Relaxed structures: Fm-3m Al(100) on P-4m2 InGaAs2(100) [zincblende (110)]

6 cells of Al(100) on 2 of InGaAs2(100), with [001] along [010]; the film is strained by +3.8% and −0.6% in the plane and −1.4% along its normal. The learned potential PET-MAD placed the film on the substrate, for up to three pairs of terminations. DFT then relaxed up to 6 Å on each side of the interface, with the rest of the substrate held and the rest of the film rigid, and the same atoms of each slab alone.

The interface (Al36As24Ga12In12), relaxed in r2SCAN+rVV10:
84
Lattice="4.1287 0 0 0 11.8581 0 0 0 48" pbc="T T F"
As 2.058 4.101 6.511
As 2.058 10.031 6.511
In 4.123 5.509 7.15
In 4.123 11.438 7.15
Ga 2.066 2.978 8.711
Ga 2.066 8.907 8.711
As 0 1.605 8.758
As 0 7.534 8.758
As 2.065 4.307 10.827
As 2.065 10.236 10.827
In 0.001 5.923 10.85
In 0.001 11.852 10.85
As 0 1.602 12.899
Ga 2.064 2.965 12.899
As 0 7.531 12.899
Ga 2.064 8.893 12.899
In 0 0 14.964
As 2.064 4.327 14.964
In 0 5.929 14.964
As 2.064 10.256 14.964
As 0 1.602 17.028
Ga 2.064 2.965 17.028
As 0 7.531 17.028
Ga 2.064 8.893 17.028
In 0 0 19.092
As 2.064 4.327 19.092
In 0 5.929 19.092
As 2.064 10.256 19.092
As 0 1.602 21.157
Ga 2.064 2.965 21.157
As 0 7.531 21.157
Ga 2.064 8.893 21.157
In 0 0 23.221
As 2.064 4.327 23.221
In 0 5.929 23.221
As 2.064 10.256 23.221
As 4.125 1.59 25.306
Ga 2.058 2.945 25.259
As 0.001 7.52 25.305
Ga 2.068 8.875 25.259
As 2.006 4.331 27.29
As 2.119 10.261 27.29
In 4.067 5.909 27.369
In 0.058 11.838 27.37
Ga 2.187 3.144 29.416
Ga 1.936 9.072 29.415
As 4.123 1.571 29.475
As 0 7.499 29.474
Al 3.127 0.464 31.556
Al 2.993 4.487 31.561
Al 0.995 6.393 31.557
Al 1.129 10.416 31.56
Al 1.004 2.542 31.704
Al 3.118 8.472 31.704
Al 0.99 0.516 33.571
Al 3.087 2.497 33.56
Al 1.057 4.495 33.629
Al 3.132 6.445 33.57
Al 1.035 8.426 33.56
Al 3.065 10.424 33.629
Al 3.1 0.527 35.58
Al 1.026 2.498 35.566
Al 3.096 4.478 35.589
Al 1.023 6.456 35.58
Al 3.097 8.427 35.566
Al 1.027 10.407 35.59
Al 1.029 0.528 37.559
Al 3.094 2.504 37.559
Al 1.029 4.481 37.559
Al 3.094 6.457 37.559
Al 1.029 8.433 37.559
Al 3.094 10.41 37.559
Al 3.093 0.527 39.545
Al 1.029 2.504 39.545
Al 3.093 4.48 39.545
Al 1.029 6.456 39.545
Al 3.093 8.433 39.545
Al 1.029 10.409 39.545
Al 1.03 0.526 41.554
Al 3.094 2.502 41.554
Al 1.03 4.478 41.554
Al 3.094 6.455 41.554
Al 1.03 8.431 41.554
Al 3.094 10.407 41.554

The strained slab of Fm-3m Al(100) alone (Al36), relaxed in r2SCAN+rVV10:
36
Lattice="4.1287 0 0 0 11.8581 0 0 0 23.04" pbc="T T F"
Al 3.096 0.533 6.44
Al 1.032 2.51 6.44
Al 3.096 4.486 6.44
Al 1.032 6.462 6.44
Al 3.096 8.439 6.44
Al 1.032 10.415 6.44
Al 1.032 0.533 8.484
Al 3.096 2.51 8.484
Al 1.032 4.486 8.484
Al 3.096 6.462 8.484
Al 1.032 8.439 8.484
Al 3.096 10.415 8.484
Al 3.096 0.533 10.517
Al 1.032 2.51 10.517
Al 3.096 4.486 10.517
Al 1.032 6.463 10.517
Al 3.096 8.439 10.517
Al 1.032 10.415 10.517
Al 1.031 0.534 12.519
Al 3.096 2.51 12.519
Al 1.031 4.486 12.519
Al 3.096 6.463 12.519
Al 1.031 8.439 12.519
Al 3.096 10.415 12.519
Al 3.095 0.533 14.505
Al 1.031 2.509 14.505
Al 3.095 4.486 14.505
Al 1.031 6.462 14.505
Al 3.095 8.438 14.505
Al 1.031 10.415 14.505
Al 1.032 0.531 16.513
Al 3.096 2.508 16.513
Al 1.032 4.484 16.513
Al 3.096 6.46 16.513
Al 1.032 8.437 16.513
Al 3.096 10.413 16.513

The interface (Al36As24Ga12In12), relaxed in r2SCAN+rVV10:
84
Lattice="4.1287 0 0 0 11.8581 0 0 0 50.4" pbc="T T F"
As 4.125 1.472 7.574
As 4.125 7.401 7.574
Ga 2.061 2.571 8.343
Ga 2.061 8.5 8.343
In 0.001 0.029 9.809
In 0.001 5.958 9.809
As 2.063 4.346 10.004
As 2.063 10.274 10.004
As 0.002 1.565 11.98
Ga 2.066 2.944 12.045
As 0.002 7.494 11.98
Ga 2.066 8.873 12.045
In 0 0 14.081
As 2.064 4.327 14.081
In 0 5.929 14.081
As 2.064 10.256 14.081
As 0 1.602 16.145
Ga 2.064 2.965 16.145
As 0 7.531 16.145
Ga 2.064 8.893 16.145
In 0 0 18.21
As 2.064 4.327 18.21
In 0 5.929 18.21
As 2.064 10.256 18.21
As 0 1.602 20.274
Ga 2.064 2.965 20.274
As 0 7.531 20.274
Ga 2.064 8.893 20.274
In 0 0 22.338
As 2.064 4.327 22.338
In 0 5.929 22.338
As 2.064 10.256 22.338
As 0 1.602 24.403
Ga 2.064 2.965 24.403
As 0 7.531 24.403
Ga 2.064 8.893 24.403
As 2.057 4.339 26.448
As 2.07 10.269 26.448
In 0.005 0 26.468
In 4.122 5.929 26.467
As 4.107 1.639 28.509
Ga 2.048 2.991 28.505
As 0.019 7.568 28.508
Ga 2.079 8.92 28.505
In 0.071 0.14 30.62
As 2.065 4.312 30.598
In 4.054 6.07 30.62
As 2.062 10.241 30.597
Al 3.044 3.382 32.83
Al 1.086 9.311 32.83
Al 0.946 1.47 32.971
Al 3.184 7.4 32.971
Al 1.066 5.442 33.091
Al 3.064 11.371 33.092
Al 1.062 3.422 34.935
Al 3.112 5.389 34.936
Al 3.068 9.351 34.935
Al 1.018 11.319 34.937
Al 3.115 1.48 34.99
Al 1.015 7.409 34.99
Al 3.083 3.431 36.949
Al 1.034 5.408 36.935
Al 1.048 9.36 36.949
Al 3.097 11.337 36.935
Al 1.028 1.447 36.956
Al 3.102 7.376 36.956
Al 3.097 1.454 38.928
Al 1.033 3.43 38.928
Al 3.097 5.406 38.928
Al 1.033 7.383 38.928
Al 3.097 9.359 38.928
Al 1.033 11.335 38.928
Al 1.032 1.453 40.914
Al 3.096 3.429 40.914
Al 1.032 5.406 40.914
Al 3.096 7.382 40.914
Al 1.032 9.358 40.914
Al 3.096 11.335 40.914
Al 3.098 1.451 42.922
Al 1.034 3.428 42.922
Al 3.098 5.404 42.922
Al 1.034 7.38 42.922
Al 3.098 9.357 42.922
Al 1.034 11.333 42.922
